Relaxed point defects in Bi3SbTe6 (P21/m)

Each is one defect in a periodic cell, named by the atoms that it adds and removes. Nearby atoms may have rearranged, and its site needn't be the most stable one. Unless it was free, the lattice is the bulk crystal's, which may come from another functional.

Sb in place of one Te atom (Bi18Sb7Te35, charge +1), relaxed in r2SCAN+rVV10:
60
Lattice="13.0187 0 -0.0185 0 13.0211 0 -4.3224 0 12.6018" pbc="T T T"
Sb 10.54 1.184 0.345
Sb 10.527 5.509 0.308
Sb 10.552 9.86 0.337
Te 4.675 1.098 0.947
Te 4.701 5.463 0.937
Te 4.699 9.794 0.935
Te 12.167 3.356 1.509
Te 12.171 7.603 1.503
Te 12.189 11.995 1.513
Bi 6.844 3.267 1.762
Bi 6.888 7.615 1.759
Bi 6.902 11.956 1.758
Te 8.892 5.439 2.64
Te 8.883 1.116 2.654
Te 8.906 9.801 2.655
Te 1.842 1.259 3.168
Te 1.903 9.598 3.226
Te 2.015 5.442 3.544
Bi -0.887 9.744 4.249
Bi -0.984 1.109 4.323
Bi -0.958 5.435 4.331
Te 5.603 3.182 4.846
Te 5.617 7.558 4.843
Te 5.706 11.916 4.764
Bi 2.64 12.031 5.071
Bi 2.627 3.18 5.481
Bi 2.64 7.584 5.532
Te -0.315 11.934 6.22
Te 9.177 1.006 6.256
Te -0.445 3.265 6.317
Te 9.08 5.361 6.279
Te -0.456 7.609 6.313
Te 9.124 9.697 6.3
Bi 6.105 9.793 7.04
Bi 6.037 0.967 7.121
Bi 6.005 5.366 7.079
Te 3.018 5.372 7.779
Sb 3.108 0.412 7.874
Te 3.128 10.526 7.875
Bi 9.513 3.161 8.286
Bi 9.497 7.488 8.335
Bi 9.641 11.868 8.286
Te 6.689 3.182 9.239
Te 6.674 7.568 9.227
Te 6.846 11.886 9.248
Te -0.194 3.257 9.934
Te -0.219 7.62 9.939
Te -0.225 11.96 9.96
Bi 1.825 1.075 10.843
Bi 1.784 5.449 10.868
Bi 1.773 9.809 10.889
Te -3.513 1.044 11.082
Te -3.503 5.386 11.076
Te -3.518 9.721 11.078
Te 3.964 3.256 11.681
Te 3.97 7.628 11.684
Te 4.018 11.947 11.682
Sb -1.85 3.149 12.24
Sb -1.892 7.532 12.241
Sb -1.893 11.86 12.262

Sb in place of one Te atom (Bi18Sb7Te35, charge +3), relaxed in r2SCAN+rVV10:
60
Lattice="13.0187 0 -0.0185 0 13.0211 0 -4.3224 0 12.6018" pbc="T T T"
Sb 10.759 9.85 0.227
Sb 10.547 1.224 0.305
Sb 10.432 5.488 0.29
Te 4.661 9.814 0.938
Te 4.724 5.513 0.964
Te 4.542 1.172 1.11
Te 12.128 3.382 1.518
Te 12.191 7.657 1.531
Te 12.236 12.016 1.479
Bi 6.928 7.686 1.727
Bi 6.861 3.302 1.805
Bi 6.736 12.033 1.836
Te 8.94 9.931 2.458
Te 8.875 1.103 2.617
Te 8.883 5.49 2.66
Te 1.804 1.268 3.198
Te 1.954 9.764 3.257
Te 1.94 5.493 3.447
Bi -0.951 9.82 4.207
Bi -1.011 1.188 4.348
Bi -1.049 5.467 4.403
Te 5.726 11.856 4.709
Te 5.634 7.503 4.81
Te 5.611 3.142 4.861
Bi 2.664 11.979 5.043
Bi 2.632 3.368 5.393
Bi 2.654 7.56 5.508
Te 9.149 9.629 6.125
Te 9.116 1.005 6.225
Te 9.097 5.296 6.242
Te -0.298 11.976 6.215
Te -0.44 7.684 6.283
Te -0.431 3.304 6.365
Bi 6.012 5.336 7.037
Bi 6.161 9.65 7.006
Bi 6.102 0.902 7.186
Te 3.027 5.449 7.742
Te 3.148 10.213 7.843
Bi 9.773 11.785 8.1
Bi 9.571 7.467 8.211
Bi 9.544 3.127 8.3
Sb 3.51 12.882 8.794
Te 6.693 3.143 9.223
Te 6.75 7.553 9.175
Te 7.032 11.8 9.189
Te -0.284 3.3 10.023
Te -0.236 7.614 9.951
Te -0.26 11.993 10
Bi 1.778 5.469 10.921
Bi 1.706 9.765 10.894
Bi 1.566 1.136 11.013
Te -3.568 5.412 11.026
Te -3.505 9.717 11.019
Te -3.572 1.069 11.059
Te 4.05 11.997 11.5
Te 3.959 7.635 11.639
Te 4.004 3.302 11.707
Sb -1.942 7.52 12.241
Sb -2.023 3.199 12.289
Sb -1.991 11.875 12.284

Sb in place of one Te atom (Bi18Sb7Te35, charge +5), relaxed in r2SCAN+rVV10:
60
Lattice="13.0187 0 -0.0185 0 13.0211 0 -4.3224 0 12.6018" pbc="T T T"
Sb 10.5 1.337 0.168
Sb 10.413 9.736 0.167
Sb 1.602 11.878 0.243
Sb 10.477 5.537 0.352
Te 4.895 1.132 0.96
Te 4.774 5.47 0.95
Te 4.867 9.87 1.038
Te 12.292 3.346 1.411
Te 12.28 7.653 1.443
Te 12.034 12 1.461
Bi 6.894 7.655 1.834
Bi 7.067 11.96 1.815
Bi 6.995 3.322 1.866
Te 9.103 1.183 2.658
Te 9.023 5.508 2.748
Te 9.041 9.759 2.665
Te 2.154 1.239 3.085
Te 2.079 9.704 3.141
Te 2.083 5.424 3.42
Bi -0.732 1.337 3.903
Bi -0.797 9.598 4.002
Bi -0.878 5.471 4.205
Te 5.757 11.923 4.818
Bi 2.847 11.969 4.835
Te 5.692 3.245 4.892
Te 5.667 7.614 4.91
Bi 2.696 3.385 5.462
Bi 2.663 7.581 5.547
Te -0.692 11.989 6.027
Te -0.482 3.236 6.167
Te -0.473 7.636 6.203
Te 9.077 5.384 6.254
Te 9.023 9.734 6.338
Te 8.932 0.983 6.38
Bi 6.055 5.442 7.105
Bi 6.131 1.109 7.202
Bi 6.114 9.77 7.171
Te 3.015 5.461 7.724
Te 2.876 9.915 7.819
Sb 1.48 12.381 7.794
Bi 9.586 3.267 8.261
Bi 9.541 7.49 8.271
Bi 9.595 11.814 8.446
Te 6.798 3.27 9.3
Te 6.755 7.563 9.294
Te 6.797 11.904 9.356
Te -0.172 3.247 9.934
Te -0.174 7.682 9.939
Te -0.123 11.964 10.091
Bi 1.697 5.457 10.858
Bi 1.859 1.153 10.972
Bi 1.849 9.783 10.97
Te -3.505 1.043 11.089
Te -3.441 5.386 11.097
Te -3.538 9.732 11.113
Te 4.065 3.372 11.745
Te 4.044 7.603 11.744
Te 4.077 11.973 11.703
Sb -1.826 7.53 12.243
Sb -1.851 3.161 12.259

Sb in place of one Te atom (Bi18Sb7Te35, charge +4, atomic moments summing to 0.5 μB), relaxed in r2SCAN+rVV10:
60
Lattice="13.0187 0 -0.0185 0 13.0211 0 -4.3224 0 12.6018" pbc="T T T"
Sb 10.531 1.262 0.21
Sb 10.452 9.806 0.216
Sb 10.391 5.557 0.322
Te 4.845 1.137 0.946
Te 4.753 5.457 0.948
Te 4.792 9.84 1.076
Te 12.246 3.331 1.425
Te 12.182 11.989 1.41
Te 12.21 7.65 1.459
Bi 6.988 3.293 1.848
Bi 6.87 7.657 1.829
Bi 7.028 11.957 1.798
Te 9.067 1.133 2.664
Te 8.974 5.501 2.744
Te 8.998 9.786 2.664
Te 2.141 1.324 3.121
Te 1.987 9.582 3.117
Te 2.066 5.428 3.452
Bi -0.74 1.308 3.905
Bi -0.825 9.632 4.055
Bi -0.898 5.483 4.211
Bi 2.911 11.984 4.745
Te 5.67 3.247 4.898
Te 5.652 7.622 4.908
Te 5.839 11.966 4.865
Bi 2.672 3.384 5.501
Bi 2.651 7.604 5.552
Te -0.595 11.991 6.086
Te -0.5 3.232 6.163
Te -0.477 7.628 6.227
Te 9.082 5.387 6.268
Te 9.047 9.733 6.342
Te 8.967 1.032 6.401
Bi 6.051 5.445 7.106
Bi 6.156 1.129 7.205
Bi 6.117 9.766 7.173
Sb 1.758 12.385 7.634
Te 3.028 5.477 7.765
Te 2.921 9.837 7.905
Bi 9.593 3.297 8.309
Bi 9.552 7.5 8.287
Bi 9.593 11.827 8.43
Te 6.794 3.295 9.321
Te 6.754 7.568 9.296
Te 6.792 11.904 9.353
Te -0.175 3.28 9.934
Te -0.174 7.649 9.943
Te -0.232 11.977 10.138
Bi 1.764 1.094 10.928
Bi 1.763 5.451 10.881
Bi 1.736 9.828 10.978
Te -3.535 1.077 11.061
Te -3.453 5.393 11.126
Te -3.551 9.69 11.077
Te 4.044 3.325 11.74
Te 4.023 7.63 11.748
Te 4.039 11.964 11.688
Sb -1.851 3.171 12.257
Sb -1.8 7.523 12.258
Sb -2.43 11.864 12.56

Sb in place of one Te atom (Bi18Sb7Te35, charge +2, atomic moments summing to 0.5 μB), relaxed in r2SCAN+rVV10:
60
Lattice="13.0187 0 -0.0185 0 13.0211 0 -4.3224 0 12.6018" pbc="T T T"
Sb 10.538 1.224 0.325
Sb 10.477 5.522 0.317
Sb 10.561 9.884 0.329
Te 4.692 5.481 0.939
Te 4.665 1.121 0.965
Te 4.676 9.814 0.984
Te 12.156 3.371 1.508
Te 12.173 7.659 1.517
Te 12.181 12.019 1.507
Bi 6.863 3.28 1.747
Bi 6.877 7.64 1.751
Bi 6.894 11.988 1.758
Te 8.892 1.137 2.642
Te 8.901 9.828 2.635
Te 8.879 5.467 2.658
Te 1.896 1.253 3.224
Te 1.918 9.721 3.245
Te 1.975 5.467 3.485
Bi -0.941 1.146 4.314
Bi -1 5.48 4.339
Bi -0.912 9.809 4.259
Te 5.703 11.829 4.727
Te 5.604 3.208 4.813
Te 5.634 7.535 4.827
Bi 2.676 12.028 5.099
Bi 2.63 3.341 5.466
Bi 2.66 7.609 5.502
Te 9.173 0.985 6.246
Te -0.308 11.978 6.249
Te -0.447 3.302 6.319
Te 9.094 5.329 6.262
Te -0.437 7.649 6.299
Te 9.16 9.67 6.274
Bi 6.089 0.918 6.976
Bi 6.029 5.351 7.079
Bi 6.153 9.698 7.051
Te 3.037 5.468 7.768
Te 3.14 10.177 7.9
Sb 3.271 13.019 8.125
Bi 9.507 3.137 8.294
Bi 9.557 7.451 8.297
Bi 9.651 11.833 8.27
Te 6.67 3.135 9.191
Te 6.732 7.546 9.228
Te 6.845 11.88 9.202
Te -0.222 7.635 9.945
Te -0.239 3.289 9.953
Te -0.249 11.956 9.99
Bi 1.729 1.076 10.884
Bi 1.762 5.462 10.885
Bi 1.757 9.803 10.94
Te -3.547 1.054 11.077
Te -3.546 5.397 11.07
Te -3.543 9.736 11.063
Te 3.993 3.286 11.67
Te 3.969 7.637 11.672
Te 3.99 11.983 11.657
Sb -1.917 3.178 12.245
Sb -1.915 7.532 12.232
Sb -1.954 11.861 12.278

Te in place of one Bi atom (Bi17Sb6Te37, charge -1), relaxed in r2SCAN+rVV10:
60
Lattice="13.0187 0 -0.0185 0 13.0211 0 -4.3224 0 12.6018" pbc="T T T"
Sb 10.438 5.371 0.187
Sb 10.601 1.142 0.326
Sb 10.701 9.795 0.37
Te 4.578 0.951 0.818
Te 4.727 5.394 0.923
Te 4.695 9.737 0.911
Te 12.175 3.299 1.475
Te 12.24 12.008 1.524
Bi 6.935 3.244 1.64
Bi 6.889 7.593 1.72
Te 12.273 7.776 1.658
Bi 6.916 11.881 1.765
Te 8.915 1.058 2.623
Te 8.893 5.365 2.585
Te 8.924 9.753 2.645
Te 1.984 5.482 3.342
Te 2.025 1.135 3.371
Te 2.109 9.884 3.428
Bi -0.731 9.766 4.177
Bi -0.813 1.121 4.279
Bi -0.82 5.473 4.285
Te 5.667 3.223 4.746
Te 5.659 7.594 4.805
Te 5.649 11.94 4.833
Bi 2.659 7.629 5.547
Bi 2.689 3.286 5.559
Bi 2.638 12.009 5.63
Te 9.14 1.039 6.293
Te -0.383 3.306 6.302
Te 9.142 5.406 6.28
Te -0.405 7.646 6.284
Te 9.122 9.731 6.319
Te -0.408 12.006 6.291
Bi 6.049 1.092 7.043
Bi 6.074 5.414 6.993
Bi 6.049 9.776 7.044
Te 3.079 5.475 7.772
Te 3.042 9.798 7.786
Te 3.087 1.2 7.86
Bi 9.585 3.22 8.274
Bi 9.459 7.583 8.376
Bi 9.503 11.883 8.351
Te 6.774 3.249 9.213
Te 6.626 7.54 9.192
Te 6.659 11.923 9.239
Te -0.405 11.786 9.842
Te -0.173 3.166 10.002
Te -0.277 7.527 9.972
Bi 1.783 5.459 10.84
Bi 1.684 9.812 10.79
Te 1.829 1.17 11.029
Te -3.527 1.03 11.073
Te -3.537 5.349 11.09
Te -3.656 9.598 11.068
Te 4.238 3.429 11.686
Te 3.954 7.634 11.654
Te 3.861 11.992 11.65
Sb -1.828 11.876 12.227
Sb -1.922 3.165 12.257
Sb -1.989 7.534 12.283

Te in place of one Bi atom (Bi17Sb6Te37, charge -3), relaxed in r2SCAN+rVV10:
60
Lattice="13.0187 0 -0.0185 0 13.0211 0 -4.3224 0 12.6018" pbc="T T T"
Sb 10.595 1.147 0.281
Sb 10.491 5.471 0.252
Sb 10.572 9.815 0.265
Te 4.737 5.35 0.896
Te 4.726 9.822 0.885
Te 3.909 1.058 1.154
Bi 7.016 3.205 1.515
Te 12.174 3.307 1.483
Bi 7.038 11.988 1.496
Te 12.207 11.952 1.48
Bi 6.915 7.59 1.698
Te 12.386 7.618 1.655
Te 8.979 1.066 2.621
Te 8.933 5.459 2.629
Te 8.945 9.741 2.607
Te 2.141 5.401 3.376
Te 2.137 9.842 3.395
Te 1.831 1.113 3.522
Bi -0.698 5.517 4.132
Bi -0.709 9.747 4.128
Bi -0.973 1.138 4.438
Te 5.65 3.224 4.734
Te 5.647 11.976 4.722
Te 5.694 7.59 4.755
Bi 2.699 7.61 5.538
Bi 2.7 11.991 5.648
Bi 2.7 3.251 5.661
Te -0.364 7.622 6.237
Te 9.173 1.101 6.28
Te -0.392 3.353 6.332
Te 9.167 5.43 6.296
Te 9.163 9.726 6.256
Te -0.394 11.92 6.315
Bi 6.109 5.388 6.946
Bi 6.101 9.806 6.936
Bi 6.031 1.09 6.985
Te 3.112 5.462 7.785
Te 3.11 9.762 7.774
Te 3.125 1.115 7.895
Bi 9.667 11.899 8.225
Bi 9.657 3.283 8.309
Bi 9.384 7.597 8.442
Te 6.528 7.606 9.107
Te 6.808 11.911 9.135
Te 6.778 3.251 9.155
Te -0.304 3.132 9.994
Te -0.305 7.567 9.973
Te -0.266 12.013 9.997
Bi 1.633 5.347 10.776
Bi 1.642 9.793 10.771
Te -3.711 5.502 10.949
Te -3.613 1.011 11.026
Te -3.654 9.623 10.981
Te 4.306 3.471 11.637
Te 3.905 7.561 11.616
Te 4.301 11.73 11.61
Te 1.779 1.102 12.063
Sb -2.009 3.143 12.236
Sb -2.141 7.528 12.288
Sb -1.93 11.891 12.253

Te in place of one Sb atom (Bi18Sb5Te37, charge -1), relaxed in r2SCAN+rVV10:
60
Lattice="13.0187 0 -0.0185 0 13.0211 0 -4.3224 0 12.6018" pbc="T T T"
Te 10.609 0.837 0.287
Sb 10.551 9.718 0.321
Sb 10.727 5.395 0.386
Te 4.707 1.006 0.882
Te 4.73 5.296 0.933
Te 4.609 9.615 0.9
Te 12.206 7.639 1.495
Te 12.219 11.867 1.485
Bi 6.94 3.163 1.702
Bi 6.91 7.493 1.726
Bi 6.821 11.822 1.683
Te -0.523 3.633 1.811
Te 8.96 0.888 2.533
Te 8.941 5.319 2.631
Te 8.884 9.678 2.624
Te 2.022 1.205 3.319
Te 1.88 9.869 3.354
Te 2.174 5.658 3.473
Bi -0.804 1.277 4.16
Bi -0.674 5.534 4.199
Bi -0.902 9.857 4.417
Te 5.682 3.281 4.812
Te 5.648 7.655 4.828
Te 5.635 11.951 4.796
Bi 2.625 12.04 5.515
Bi 2.687 3.361 5.551
Bi 2.648 7.752 5.641
Te 9.101 1.126 6.248
Te -0.4 3.352 6.249
Te 9.143 5.459 6.293
Te 9.118 9.795 6.291
Te -0.442 12.134 6.265
Te -0.376 7.776 6.424
Bi 6.054 1.118 7.027
Bi 6.077 5.489 7.026
Bi 6.051 9.822 7.071
Te 3.047 1.18 7.747
Te 3.061 5.53 7.78
Te 3.096 9.972 7.853
Bi 9.473 3.295 8.325
Bi 9.54 7.63 8.318
Bi 9.527 11.997 8.29
Te 6.659 3.266 9.208
Te 6.707 7.612 9.238
Te 6.727 11.969 9.249
Te -0.268 3.168 9.927
Te -0.303 7.397 9.925
Te -0.267 11.836 9.895
Bi 1.775 1.01 10.799
Bi 1.766 5.324 10.837
Bi 1.754 9.673 10.809
Te -3.546 1.016 11.107
Te -3.566 5.312 11.066
Te -3.507 9.662 11.076
Te 3.971 3.126 11.634
Te 3.819 11.741 11.595
Te 3.952 7.506 11.65
Sb -1.865 11.825 12.232
Sb -1.925 3.175 12.267
Sb -1.866 7.494 12.271

Te in place of one Sb atom (Bi18Sb5Te37, charge -3), relaxed in r2SCAN+rVV10:
60
Lattice="13.0187 0 -0.0185 0 13.0211 0 -4.3224 0 12.6018" pbc="T T T"
Te 10.467 1.05 0.037
Sb 10.719 5.401 0.38
Sb 10.712 9.941 0.384
Te 4.68 1.084 0.853
Te 4.619 5.467 0.916
Te 4.584 9.687 0.89
Te 12.172 7.648 1.448
Bi 6.878 3.247 1.641
Bi 6.85 11.929 1.641
Bi 6.93 7.607 1.742
Te -0.534 3.62 1.786
Te -0.468 11.6 1.8
Te 8.998 1.048 2.322
Te 8.908 5.383 2.615
Te 8.909 9.816 2.623
Te 2.055 1.115 3.313
Te 2.155 5.589 3.549
Te 2.159 9.647 3.567
Bi -0.812 1.09 3.98
Bi -0.693 5.467 4.244
Bi -0.687 9.743 4.306
Te 5.654 3.264 4.773
Te 5.657 7.628 4.828
Te 5.654 11.931 4.772
Bi 2.643 3.259 5.578
Bi 2.659 11.969 5.585
Bi 2.664 7.613 5.816
Te -0.442 3.195 6.162
Te -0.436 12.045 6.186
Te 9.114 1.066 6.264
Te 9.169 5.432 6.332
Te 9.189 9.748 6.363
Te -0.323 7.62 6.486
Bi 6.082 1.093 6.977
Bi 6.096 5.433 7.014
Bi 6.116 9.779 7.03
Te 3.074 1.105 7.779
Te 3.129 5.312 7.897
Te 3.149 9.925 7.9
Bi 9.46 3.24 8.356
Bi 9.546 7.565 8.416
Bi 9.475 11.927 8.405
Te 6.63 3.246 9.17
Te 6.67 7.588 9.23
Te 6.642 11.975 9.213
Te -0.323 3.286 9.868
Te -0.391 7.553 9.943
Te -0.342 11.894 9.887
Bi 1.687 1.072 10.751
Bi 1.738 9.755 10.823
Bi 1.766 5.399 10.852
Te -3.634 9.793 11.034
Te -3.604 1.072 11.127
Te -3.619 5.343 11.053
Te 3.826 3.262 11.566
Te 3.903 7.59 11.641
Te 3.798 11.875 11.555
Sb -1.955 3.224 12.218
Sb -1.984 11.836 12.234
Sb -1.76 7.505 12.355

Te in place of one Sb atom (Bi18Sb5Te37, charge -5), relaxed in r2SCAN+rVV10:
60
Lattice="13.0187 0 -0.0185 0 13.0211 0 -4.3224 0 12.6018" pbc="T T T"
Te 10.443 0.941 0.06
Sb 10.538 5.408 0.364
Sb 10.611 9.908 0.363
Te 4.638 1.122 0.817
Te 4.55 9.729 0.832
Te 4.653 5.543 0.943
Te 12.109 7.683 1.446
Bi 6.827 11.916 1.647
Bi 6.83 3.22 1.657
Te 12.366 3.644 1.701
Bi 6.9 7.641 1.751
Te -0.357 11.601 1.75
Te 8.96 1.057 2.345
Te 8.842 5.471 2.641
Te 8.957 9.951 2.676
Te 2.106 1.119 3.323
Te 2.093 5.512 3.536
Te 2.212 9.569 3.553
Bi -0.778 0.929 3.81
Bi -0.656 9.681 4.165
Bi -0.761 5.385 4.267
Te 5.604 3.116 4.715
Te 5.665 11.82 4.736
Te 5.659 7.528 4.797
Bi 2.578 3.204 5.626
Bi 2.653 11.908 5.568
Bi 2.622 7.528 5.817
Te -0.439 11.991 6.085
Te -0.469 3.123 6.154
Te 9.17 5.338 6.346
Te 9.152 0.951 6.356
Te -0.341 7.593 6.437
Te 9.226 9.707 6.486
Bi 6.131 1.002 6.946
Bi 6.127 5.322 6.936
Bi 6.156 9.692 6.987
Te 3.077 1.037 7.776
Te 3.155 5.27 7.936
Te 3.143 9.874 7.865
Bi 9.474 3.253 8.415
Bi 9.478 7.567 8.606
Bi 9.452 11.906 8.602
Te 6.618 3.139 9.131
Te 6.555 7.446 9.146
Te 6.583 11.872 9.234
Te -0.276 3.468 9.936
Te -0.405 7.605 9.923
Te -0.321 12.015 9.864
Bi 1.701 1.179 10.762
Bi 1.712 9.835 10.79
Bi 1.846 5.528 10.898
Te -3.726 5.287 10.997
Te -3.694 9.597 10.969
Te -3.515 1.094 11.162
Te 3.762 11.952 11.546
Te 3.895 3.387 11.607
Te 4.001 7.798 11.699
Sb -1.885 3.452 12.279
Sb -1.848 7.691 12.297
Sb -1.864 12.09 12.267

Te in place of one Sb atom (Bi18Sb5Te37, charge -4, atomic moments summing to 0.6 μB), relaxed in r2SCAN+rVV10:
60
Lattice="13.0187 0 -0.0185 0 13.0211 0 -4.3224 0 12.6018" pbc="T T T"
Te 10.441 0.975 0.049
Sb 10.609 5.412 0.378
Sb 10.731 9.955 0.382
Te 4.677 1.132 0.836
Te 4.653 5.532 0.928
Te 4.563 9.733 0.86
Te 12.152 7.655 1.443
Bi 6.834 11.93 1.634
Bi 6.847 3.258 1.657
Te 12.399 3.613 1.714
Bi 6.926 7.648 1.755
Te -0.39 11.566 1.806
Te 8.965 1.061 2.336
Te 8.932 9.892 2.639
Te 8.887 5.458 2.656
Te 2.053 1.083 3.291
Te 2.128 5.522 3.526
Te 2.178 9.565 3.56
Bi -0.821 1 3.915
Bi -0.726 5.406 4.234
Bi -0.676 9.67 4.261
Te 5.617 3.163 4.743
Te 5.654 11.851 4.745
Te 5.665 7.56 4.822
Bi 2.605 3.199 5.578
Bi 2.652 11.906 5.555
Bi 2.645 7.53 5.816
Te -0.47 3.138 6.141
Te -0.442 11.998 6.142
Te 9.123 1.018 6.3
Te 9.16 5.399 6.369
Te 9.207 9.709 6.439
Te -0.326 7.561 6.461
Bi 6.099 1.029 6.96
Bi 6.109 5.358 6.977
Bi 6.124 9.718 7.009
Te 3.064 1.039 7.762
Te 3.126 5.237 7.895
Te 3.135 9.874 7.874
Bi 9.444 3.268 8.402
Bi 9.474 11.922 8.46
Bi 9.476 7.587 8.582
Te 6.599 3.17 9.149
Te 6.565 7.5 9.19
Te 6.634 11.91 9.229
Te -0.31 3.379 9.872
Te -0.411 7.604 9.925
Te -0.322 11.99 9.881
Bi 1.714 1.143 10.745
Bi 1.722 9.812 10.804
Bi 1.781 5.473 10.854
Te -3.697 5.313 11.019
Te -3.639 9.698 11.009
Te -3.555 1.101 11.172
Te 3.788 11.927 11.544
Te 3.852 3.353 11.589
Te 3.91 7.685 11.659
Sb -1.933 3.337 12.221
Sb -1.82 7.66 12.319
Sb -1.883 12.015 12.27

Te in place of one Bi atom (Bi47Sb16Te97, charge +1), relaxed in r2SCAN+rVV10:
160
Lattice="0 17.3614 0 -8.6963 8.6807 -12.5833 -17.3411 8.6807 12.6204" pbc="T T T"
Te -9.544 11.92 -11.125
Te -9.548 16.259 -11.112
Te -9.547 20.607 -11.109
Te -9.548 24.946 -11.126
Te -6.673 9.756 -9.3
Te -6.66 14.09 -9.296
Te -6.68 18.432 -9.296
Te -6.664 22.779 -9.297
Bi -9.477 9.755 -8.414
Bi -9.464 14.092 -8.408
Bi -9.481 18.436 -8.41
Bi -9.467 22.782 -8.407
Bi -6.026 7.581 -7.109
Bi -6.032 11.919 -7.106
Bi -6.046 16.262 -7.101
Bi -6.045 20.598 -7.103
Te -9.091 7.588 -6.38
Te -9.097 11.904 -6.38
Te -9.122 16.254 -6.387
Te -9.12 20.601 -6.387
Te -12.595 14.119 -6.156
Te -12.593 18.464 -6.155
Te -12.588 22.813 -6.159
Te -12.595 27.145 -6.161
Bi -15.674 14.115 -5.432
Bi -15.671 18.461 -5.436
Bi -15.672 22.805 -5.438
Bi -15.68 27.14 -5.434
Te -5.711 5.405 -4.867
Te -5.574 9.744 -4.862
Te -5.712 14.082 -4.865
Te -18.722 18.422 -4.86
Te -5.703 18.426 -4.866
Te -18.721 22.76 -4.852
Te -18.725 14.087 -4.85
Te -18.722 27.101 -4.844
Bi -12.233 11.943 -4.132
Bi -12.23 16.283 -4.135
Bi -12.229 20.629 -4.137
Bi -12.233 24.971 -4.132
Te -15.033 11.941 -3.241
Te -15.033 16.285 -3.245
Te -15.032 20.629 -3.246
Te -15.035 24.967 -3.245
Te -8.906 7.619 -2.685
Te -8.905 11.952 -2.688
Te -21.922 16.287 -2.702
Te -8.902 16.296 -2.69
Te -21.922 20.644 -2.702
Te -8.904 20.639 -2.693
Te -21.918 24.978 -2.693
Te -21.916 29.315 -2.696
Bi -6.89 5.442 -1.779
Bi -6.88 9.777 -1.75
Bi -19.897 14.112 -1.794
Bi -6.89 14.116 -1.779
Bi -19.907 18.458 -1.813
Bi -6.884 18.462 -1.79
Bi -19.898 22.804 -1.793
Bi -19.895 27.139 -1.78
Te -12.176 9.779 -1.427
Te -12.172 14.118 -1.43
Te -12.167 18.459 -1.437
Te -12.172 22.804 -1.431
Te -17.772 16.281 -0.861
Te -17.77 20.613 -0.865
Te -4.758 7.597 -0.842
Te -4.758 11.94 -0.842
Te -4.762 16.278 -0.846
Te -4.763 20.621 -0.846
Te -17.772 24.956 -0.846
Te -17.772 29.3 -0.847
Sb -10.498 7.614 -0.327
Sb -10.497 11.954 -0.33
Sb -23.493 16.287 -0.336
Sb -10.491 16.293 -0.332
Sb -23.492 20.625 -0.335
Sb -10.492 20.636 -0.332
Sb -23.499 24.974 -0.329
Sb -23.495 29.309 -0.331
Sb -15.516 18.427 0.349
Sb -2.537 5.401 0.387
Sb -2.548 9.752 0.391
Sb -15.536 14.08 0.371
Sb -2.541 14.094 0.386
Sb -2.546 18.43 0.373
Sb -15.534 22.774 0.37
Sb -15.539 27.108 0.379
Te -8.271 5.422 0.899
Te -8.265 9.762 0.896
Te -21.279 14.106 0.896
Te -8.271 14.101 0.899
Te -21.3 18.447 0.874
Te -8.266 18.444 0.888
Te -21.277 22.774 0.897
Te -21.281 27.123 0.905
Te -13.868 11.919 1.484
Te -13.857 16.258 1.466
Te -13.855 20.603 1.466
Te -13.866 24.942 1.483
Bi -6.139 7.574 1.847
Bi -6.141 11.929 1.846
Bi -19.138 16.265 1.794
Bi -6.148 16.264 1.831
Bi -19.133 20.595 1.794
Bi -6.146 20.601 1.832
Bi -19.153 24.938 1.827
Bi -19.153 29.283 1.827
Te -4.119 5.399 2.747
Te -17.135 14.094 2.727
Te -4.121 14.09 2.747
Te -17.114 18.423 2.706
Te -4.121 18.425 2.738
Te -17.132 22.758 2.727
Te -17.135 27.106 2.735
Te -4.125 9.745 2.752
Te -11.01 9.752 3.297
Te -11.017 14.099 3.302
Te -10.983 18.435 3.296
Te -11.018 22.763 3.305
Bi -13.791 18.436 4.142
Bi -13.811 9.754 4.194
Bi -13.818 14.096 4.195
Bi -13.82 22.771 4.198
Te -7.317 7.613 4.908
Te -7.317 11.956 4.905
Te -7.337 16.298 4.904
Te -7.338 20.635 4.908
Te -20.344 24.96 4.913
Te -20.342 29.326 4.911
Te -20.293 16.35 4.957
Te -20.301 20.573 4.958
Bi -10.365 7.574 5.485
Bi -10.366 11.921 5.484
Bi -10.371 16.26 5.496
Bi -10.372 20.595 5.5
Te -13.447 7.573 6.213
Te -13.446 11.919 6.212
Te -13.474 16.278 6.198
Te -13.481 20.574 6.204
Te -16.93 14.115 6.436
Te -16.994 18.463 6.436
Te -16.934 22.802 6.435
Te -16.925 27.142 6.431
Te -19.974 18.455 7.119
Bi -20.015 14.1 7.157
Bi -20.018 22.813 7.156
Bi -20.008 27.138 7.153
Bi -16.559 11.935 8.458
Bi -16.561 16.266 8.46
Bi -16.559 20.634 8.457
Bi -16.559 24.965 8.454
Te -19.396 16.358 9.284
Te -19.391 20.55 9.284
Te -19.364 24.96 9.348
Te -19.365 11.947 9.351
Te -16.487 9.775 11.167
Te -16.498 14.135 11.153
Te -16.486 18.459 11.173
Te -16.5 22.779 11.155
